Relaxed structures: P4/mmm NbIr(100) on Pm-3n V3Si(100)

6 cells of NbIr(100) on 3 of V3Si(100), with [011] along [010]; the film is strained by +2.7% and −3.4% in the plane and +0.6% along its normal. The learned potential PET-MAD placed the film on the substrate, for up to three pairs of terminations. DFT then relaxed up to 6 Å on each side of the interface, with the rest of the substrate held and the rest of the film rigid, and the same atoms of each slab alone.

The interface (30 Ir, 30 Nb, 15 Si and 45 V atoms), relaxed in r2SCAN+rVV10:
120
Lattice="4.6735 0 0 0 14.0204 0 0 0 38.4" pbc="T T F"
Si 2.333 2.335 7.083
V 1.043 4.669 7.102
V 3.626 4.669 7.103
Si 2.333 7.008 7.083
V 1.043 9.342 7.102
V 3.626 9.343 7.103
Si 2.333 11.682 7.083
V 1.043 14.016 7.102
V 3.626 14.016 7.103
V 4.672 2.336 8.065
V 4.672 7.01 8.065
V 4.672 11.683 8.065
V 2.335 3.516 9.35
V 2.335 8.189 9.35
V 2.335 12.863 9.35
V 2.332 1.154 9.353
Si 4.671 4.672 9.381
V 2.332 5.828 9.353
Si 4.671 9.345 9.381
V 2.332 10.501 9.353
Si 4.671 14.019 9.381
V 0.001 2.336 10.477
V 0.001 7.009 10.477
V 0.001 11.683 10.477
V 1.168 0 11.655
V 3.505 0 11.655
Si 2.337 2.337 11.655
V 1.168 4.673 11.655
V 3.505 4.673 11.655
Si 2.337 7.01 11.655
V 1.168 9.347 11.655
V 3.505 9.347 11.655
Si 2.337 11.684 11.655
V 0 2.354 12.802
V 4.671 11.679 12.827
V 4.672 7.019 12.861
Si 0.014 0.006 13.944
V 2.364 1.19 13.955
V 2.364 3.522 13.957
Si 0.026 4.696 13.989
V 2.36 5.858 14.036
Si 4.658 9.34 14.021
V 2.314 10.513 13.992
V 2.321 12.847 13.954
V 2.331 8.174 14.056
V 0.114 2.358 15.137
V 4.563 11.689 15.181
V 0.001 7.007 15.283
V 3.499 0.006 16.174
Si 2.489 2.349 16.228
Si 2.181 11.707 16.236
V 1.168 0.072 16.25
V 1.198 4.598 16.298
V 3.543 4.694 16.313
Si 2.321 7.016 16.354
V 1.155 9.338 16.393
V 3.507 9.409 16.369
V 0.344 2.119 17.491
V 4.311 12.148 17.488
V 4.605 6.684 17.704
Ir 2.966 1.194 18.458
Ir 2.09 5.743 18.511
Ir 1.834 12.775 18.471
Ir 3.069 8.332 18.591
Ir 4.638 4.034 18.677
Ir 0.274 10.305 18.679
Nb 2.342 3.465 19.925
Nb 0.756 1.186 19.981
Nb 2.582 10.592 19.973
Nb 4.099 12.899 20.014
Nb 0.938 8.185 20.074
Nb 4.054 6.01 20.27
Ir 3.175 1.24 21.408
Ir 1.724 12.873 21.417
Ir 0.092 3.576 21.479
Ir 1.702 5.871 21.512
Ir 3.256 8.261 21.516
Ir 0.185 10.537 21.506
Nb 0.89 1.202 22.869
Nb 2.445 3.516 22.915
Nb 2.488 10.592 22.936
Nb 4.035 12.927 22.872
Nb 4.026 5.888 23.001
Nb 0.924 8.226 22.959
Ir 3.246 1.22 24.341
Ir 0.13 3.556 24.341
Ir 1.688 5.893 24.341
Ir 3.246 8.23 24.341
Ir 0.13 10.567 24.341
Ir 1.688 12.903 24.341
Nb 0.91 1.218 25.776
Nb 2.467 3.555 25.776
Nb 4.025 5.892 25.776
Nb 0.91 8.229 25.776
Nb 2.467 10.565 25.776
Nb 4.025 12.902 25.776
Ir 3.246 1.217 27.203
Ir 0.13 3.554 27.203
Ir 1.688 5.89 27.203
Ir 3.246 8.227 27.203
Ir 0.13 10.564 27.203
Ir 1.688 12.901 27.203
Nb 0.91 1.216 28.627
Nb 2.468 3.552 28.627
Nb 4.026 5.889 28.627
Nb 0.91 8.226 28.627
Nb 2.468 10.563 28.627
Nb 4.026 12.899 28.627
Ir 3.247 1.213 30.152
Ir 0.131 3.55 30.152
Ir 1.689 5.886 30.152
Ir 3.247 8.223 30.152
Ir 0.131 10.56 30.152
Ir 1.689 12.896 30.152
Nb 0.91 1.212 31.377
Nb 2.468 3.549 31.377
Nb 4.026 5.886 31.377
Nb 0.91 8.222 31.377
Nb 2.468 10.559 31.377
Nb 4.026 12.896 31.377

The strained slab of P4/mmm NbIr(100) alone (30 Ir and 30 Nb atoms), relaxed in r2SCAN+rVV10:
60
Lattice="4.6735 0 0 0 14.0204 0 0 0 25.92" pbc="T T F"
Ir 3.268 1.282 6.676
Ir 0.152 3.619 6.676
Ir 1.71 5.955 6.676
Ir 3.268 8.292 6.676
Ir 0.152 10.629 6.676
Ir 1.71 12.966 6.676
Nb 0.932 1.283 7.823
Nb 2.49 3.619 7.823
Nb 4.047 5.956 7.823
Nb 0.932 8.293 7.823
Nb 2.49 10.63 7.823
Nb 4.047 12.966 7.823
Ir 3.269 1.281 9.385
Ir 0.153 3.618 9.385
Ir 1.711 5.955 9.385
Ir 3.269 8.292 9.385
Ir 0.153 10.628 9.385
Ir 1.711 12.965 9.385
Nb 0.932 1.282 10.804
Nb 2.49 3.619 10.804
Nb 4.048 5.956 10.804
Nb 0.932 8.293 10.804
Nb 2.49 10.629 10.804
Nb 4.048 12.966 10.804
Ir 3.268 1.282 12.234
Ir 0.153 3.619 12.234
Ir 1.711 5.956 12.234
Ir 3.268 8.293 12.234
Ir 0.153 10.629 12.234
Ir 1.711 12.966 12.234
Nb 0.932 1.281 13.669
Nb 2.49 3.618 13.669
Nb 4.048 5.955 13.669
Nb 0.932 8.291 13.669
Nb 2.49 10.628 13.669
Nb 4.048 12.965 13.669
Ir 3.268 1.28 15.096
Ir 0.153 3.616 15.096
Ir 1.711 5.953 15.096
Ir 3.268 8.29 15.096
Ir 0.153 10.627 15.096
Ir 1.711 12.963 15.096
Nb 0.933 1.279 16.52
Nb 2.491 3.615 16.52
Nb 4.048 5.952 16.52
Nb 0.933 8.289 16.52
Nb 2.491 10.626 16.52
Nb 4.048 12.962 16.52
Ir 3.27 1.276 18.045
Ir 0.154 3.612 18.045
Ir 1.712 5.949 18.045
Ir 3.27 8.286 18.045
Ir 0.154 10.623 18.045
Ir 1.712 12.959 18.045
Nb 0.933 1.275 19.27
Nb 2.49 3.612 19.27
Nb 4.048 5.948 19.27
Nb 0.933 8.285 19.27
Nb 2.49 10.622 19.27
Nb 4.048 12.959 19.27

The interface (30 Ir, 30 Nb, 15 Si and 45 V atoms), relaxed in r2SCAN+rVV10:
120
Lattice="4.6735 0 0 0 14.0204 0 0 0 38.4" pbc="T T F"
V 4.671 2.335 6.739
V 4.671 7.009 6.739
V 4.671 11.682 6.739
Si 4.673 0.001 7.829
Si 4.673 4.674 7.829
Si 4.673 9.348 7.829
V 2.336 1.22 7.881
V 2.337 3.453 7.87
V 2.336 5.894 7.881
V 2.337 8.127 7.87
V 2.336 10.567 7.881
V 2.337 12.8 7.87
V 0.002 2.338 8.875
V 0.002 7.012 8.875
V 0.002 11.685 8.875
V 1.18 0.002 10.148
V 3.498 0.002 10.148
V 1.18 4.676 10.148
V 3.498 4.676 10.148
V 1.18 9.349 10.148
V 3.498 9.349 10.148
Si 2.338 2.34 10.176
Si 2.338 7.013 10.176
Si 2.338 11.686 10.176
V 0.002 2.337 11.313
V 0.002 7.01 11.313
V 0.002 11.684 11.313
Si 0.005 14.017 12.444
V 2.344 1.175 12.466
V 2.337 3.519 12.469
Si 0.003 4.671 12.485
V 2.34 5.845 12.469
V 2.333 8.181 12.47
Si 4.669 9.353 12.488
V 2.336 10.507 12.479
V 2.34 12.838 12.473
V 4.67 7.013 13.645
V 0.022 2.34 13.653
V 4.66 11.675 13.671
V 1.199 14.017 14.718
V 3.498 14.015 14.727
Si 2.363 2.328 14.78
V 1.173 4.678 14.825
V 3.516 4.69 14.839
Si 2.332 7.01 14.789
V 1.151 9.333 14.845
V 3.494 9.345 14.833
Si 2.321 11.693 14.8
V 4.666 7.007 16.028
V 0.024 2.384 16.099
V 4.65 11.677 16.15
Si 0.035 0.045 16.772
V 2.39 3.515 17.003
V 2.248 10.486 17.018
V 2.407 1.145 17.097
Si 0.059 4.724 17.118
V 2.347 5.925 17.134
V 2.306 8.068 17.138
Si 4.588 9.296 17.125
V 2.314 12.883 17.116
Ir 4.653 6.952 18.584
Ir 1.365 2.395 18.983
Ir 3.226 11.514 19.015
Ir 4.611 13.923 19.004
Ir 3.261 4.542 19.082
Ir 1.374 9.367 19.089
Nb 2.313 6.951 20.147
Nb 3.732 2.148 20.246
Nb 2.284 13.966 20.245
Nb 0.88 4.722 20.268
Nb 3.756 9.165 20.27
Nb 0.869 11.73 20.264
Ir 4.645 6.942 21.716
Ir 1.466 2.328 21.8
Ir 3.132 4.581 21.818
Ir 1.486 9.302 21.823
Ir 3.129 11.57 21.812
Ir 4.632 13.961 21.811
Nb 3.829 2.248 23.231
Nb 0.77 4.638 23.24
Nb 2.307 6.944 23.165
Nb 3.842 9.253 23.239
Nb 0.771 11.64 23.236
Nb 2.299 13.956 23.203
Ir 1.523 2.272 24.662
Ir 3.081 4.609 24.662
Ir 4.639 6.945 24.662
Ir 1.523 9.282 24.662
Ir 3.081 11.619 24.662
Ir 4.639 13.956 24.662
Nb 3.861 2.271 26.096
Nb 0.745 4.607 26.096
Nb 2.303 6.944 26.096
Nb 3.861 9.281 26.096
Nb 0.745 11.617 26.096
Nb 2.303 13.954 26.096
Ir 1.523 2.269 27.524
Ir 3.081 4.606 27.524
Ir 4.639 6.943 27.524
Ir 1.523 9.279 27.524
Ir 3.081 11.616 27.524
Ir 4.639 13.953 27.524
Nb 3.861 2.268 28.947
Nb 0.746 4.605 28.947
Nb 2.303 6.941 28.947
Nb 3.861 9.278 28.947
Nb 0.746 11.615 28.947
Nb 2.303 13.952 28.947
Ir 1.524 2.265 30.472
Ir 3.082 4.602 30.472
Ir 4.64 6.938 30.472
Ir 1.524 9.275 30.472
Ir 3.082 11.612 30.472
Ir 4.64 13.949 30.472
Nb 3.861 2.264 31.698
Nb 0.745 4.601 31.698
Nb 2.303 6.938 31.698
Nb 3.861 9.274 31.698
Nb 0.745 11.611 31.698
Nb 2.303 13.948 31.698

The interface (30 Ir, 30 Nb, 15 Si and 45 V atoms), relaxed in r2SCAN+rVV10:
120
Lattice="4.6735 0 0 0 14.0204 0 0 0 38.4" pbc="T T F"
Si 2.333 2.335 6.967
V 1.043 4.669 6.986
V 3.626 4.669 6.987
Si 2.333 7.008 6.967
V 1.043 9.342 6.986
V 3.626 9.343 6.987
Si 2.333 11.682 6.967
V 1.043 14.016 6.986
V 3.626 14.016 6.987
V 4.672 2.336 7.949
V 4.672 7.01 7.949
V 4.672 11.683 7.949
V 2.332 1.154 9.236
V 2.335 3.516 9.233
V 2.332 5.828 9.236
V 2.335 8.189 9.233
V 2.332 10.501 9.236
V 2.335 12.863 9.233
Si 4.671 4.672 9.265
Si 4.671 9.345 9.265
Si 4.671 14.019 9.265
V 0.001 2.336 10.361
V 0.001 7.009 10.361
V 0.001 11.683 10.361
V 1.168 0 11.539
V 3.505 0 11.539
Si 2.337 2.337 11.539
V 1.168 4.673 11.539
V 3.505 4.673 11.539
Si 2.337 7.01 11.539
V 1.168 9.347 11.539
V 3.505 9.347 11.539
Si 2.337 11.684 11.539
V 4.667 2.35 12.722
V 4.654 7.013 12.721
V 0.012 11.676 12.738
V 2.386 12.86 13.832
Si 0.062 14.007 13.825
V 2.356 1.184 13.891
V 2.323 3.515 13.902
Si 4.637 4.669 13.867
V 2.283 5.847 13.886
V 2.315 8.167 13.888
Si 0.006 9.365 13.867
V 2.351 10.521 13.852
V 0.011 2.359 15.105
V 4.55 6.997 15.069
V 0.18 11.664 15.282
V 3.509 0.148 15.986
V 3.425 9.226 16.113
Si 2.579 11.722 16.055
Si 2.336 2.342 16.237
V 1.118 4.601 16.182
V 3.467 4.722 16.171
Si 2.119 6.989 16.215
V 1.098 9.415 16.219
V 1.204 13.979 16.188
V 4.291 7.304 17.485
V 0.093 2.201 17.704
V 1.515 11.555 18.179
Nb 4.212 13.114 18.169
Nb 2.972 3.632 18.541
Nb 3.821 10.207 18.522
Nb 2.042 0.775 18.601
Nb 0.628 5.39 18.733
Nb 1.889 8.243 18.661
Ir 4.239 0.989 20.132
Ir 4.291 7.916 20.106
Ir 1.012 3.195 20.183
Ir 2.765 5.7 20.187
Ir 1.249 10.225 20.248
Ir 2.651 12.564 20.198
Nb 0.333 12.658 21.434
Nb 1.903 0.911 21.594
Nb 3.401 3.28 21.569
Nb 0.372 5.578 21.615
Nb 1.934 7.929 21.607
Nb 3.557 10.24 21.555
Ir 4.245 0.913 23.007
Ir 1.117 3.254 23.027
Ir 2.704 5.587 23.03
Ir 4.262 7.929 23.028
Ir 1.151 10.28 23.041
Ir 2.698 12.597 23.014
Nb 1.919 0.918 24.437
Nb 3.477 3.255 24.437
Nb 0.362 5.591 24.437
Nb 1.919 7.928 24.437
Nb 3.477 10.265 24.437
Nb 0.362 12.602 24.437
Ir 4.256 0.919 25.872
Ir 1.14 3.256 25.872
Ir 2.698 5.593 25.872
Ir 4.256 7.93 25.872
Ir 1.14 10.266 25.872
Ir 2.698 12.603 25.872
Nb 1.918 0.917 27.311
Nb 3.476 3.253 27.311
Nb 0.36 5.59 27.311
Nb 1.918 7.927 27.311
Nb 3.476 10.264 27.311
Nb 0.36 12.6 27.311
Ir 4.256 0.917 28.742
Ir 1.14 3.253 28.742
Ir 2.698 5.59 28.742
Ir 4.256 7.927 28.742
Ir 1.14 10.264 28.742
Ir 2.698 12.6 28.742
Nb 1.918 0.917 30.286
Nb 3.476 3.254 30.286
Nb 0.36 5.591 30.286
Nb 1.918 7.927 30.286
Nb 3.476 10.264 30.286
Nb 0.36 12.601 30.286
Ir 4.255 0.918 31.457
Ir 1.139 3.255 31.457
Ir 2.697 5.592 31.457
Ir 4.255 7.928 31.457
Ir 1.139 10.265 31.457
Ir 2.697 12.602 31.457

The strained slab of P4/mmm NbIr(100) alone (30 Ir and 30 Nb atoms), relaxed in r2SCAN+rVV10:
60
Lattice="4.6735 0 0 0 14.0204 0 0 0 25.92" pbc="T T F"
Nb 1.917 0.888 6.727
Nb 3.474 3.225 6.727
Nb 0.359 5.562 6.727
Nb 1.917 7.899 6.727
Nb 3.474 10.235 6.727
Nb 0.359 12.572 6.727
Ir 4.253 0.888 7.949
Ir 1.137 3.225 7.949
Ir 2.695 5.561 7.949
Ir 4.253 7.898 7.949
Ir 1.137 10.235 7.949
Ir 2.695 12.572 7.949
Nb 1.916 0.888 9.427
Nb 3.474 3.225 9.427
Nb 0.358 5.561 9.427
Nb 1.916 7.898 9.427
Nb 3.474 10.235 9.427
Nb 0.358 12.572 9.427
Ir 4.253 0.888 10.854
Ir 1.137 3.225 10.854
Ir 2.695 5.562 10.854
Ir 4.253 7.899 10.854
Ir 1.137 10.235 10.854
Ir 2.695 12.572 10.854
Nb 1.917 0.888 12.252
Nb 3.474 3.225 12.252
Nb 0.359 5.562 12.252
Nb 1.917 7.899 12.252
Nb 3.474 10.235 12.252
Nb 0.359 12.572 12.252
Ir 4.253 0.89 13.686
Ir 1.137 3.226 13.686
Ir 2.695 5.563 13.686
Ir 4.253 7.9 13.686
Ir 1.137 10.237 13.686
Ir 2.695 12.573 13.686
Nb 1.915 0.887 15.126
Nb 3.473 3.224 15.126
Nb 0.357 5.561 15.126
Nb 1.915 7.897 15.126
Nb 3.473 10.234 15.126
Nb 0.357 12.571 15.126
Ir 4.253 0.887 16.556
Ir 1.137 3.224 16.556
Ir 2.695 5.561 16.556
Ir 4.253 7.897 16.556
Ir 1.137 10.234 16.556
Ir 2.695 12.571 16.556
Nb 1.915 0.888 18.101
Nb 3.473 3.224 18.101
Nb 0.357 5.561 18.101
Nb 1.915 7.898 18.101
Nb 3.473 10.235 18.101
Nb 0.357 12.571 18.101
Ir 4.252 0.888 19.271
Ir 1.136 3.225 19.271
Ir 2.694 5.562 19.271
Ir 4.252 7.899 19.271
Ir 1.136 10.236 19.271
Ir 2.694 12.572 19.271
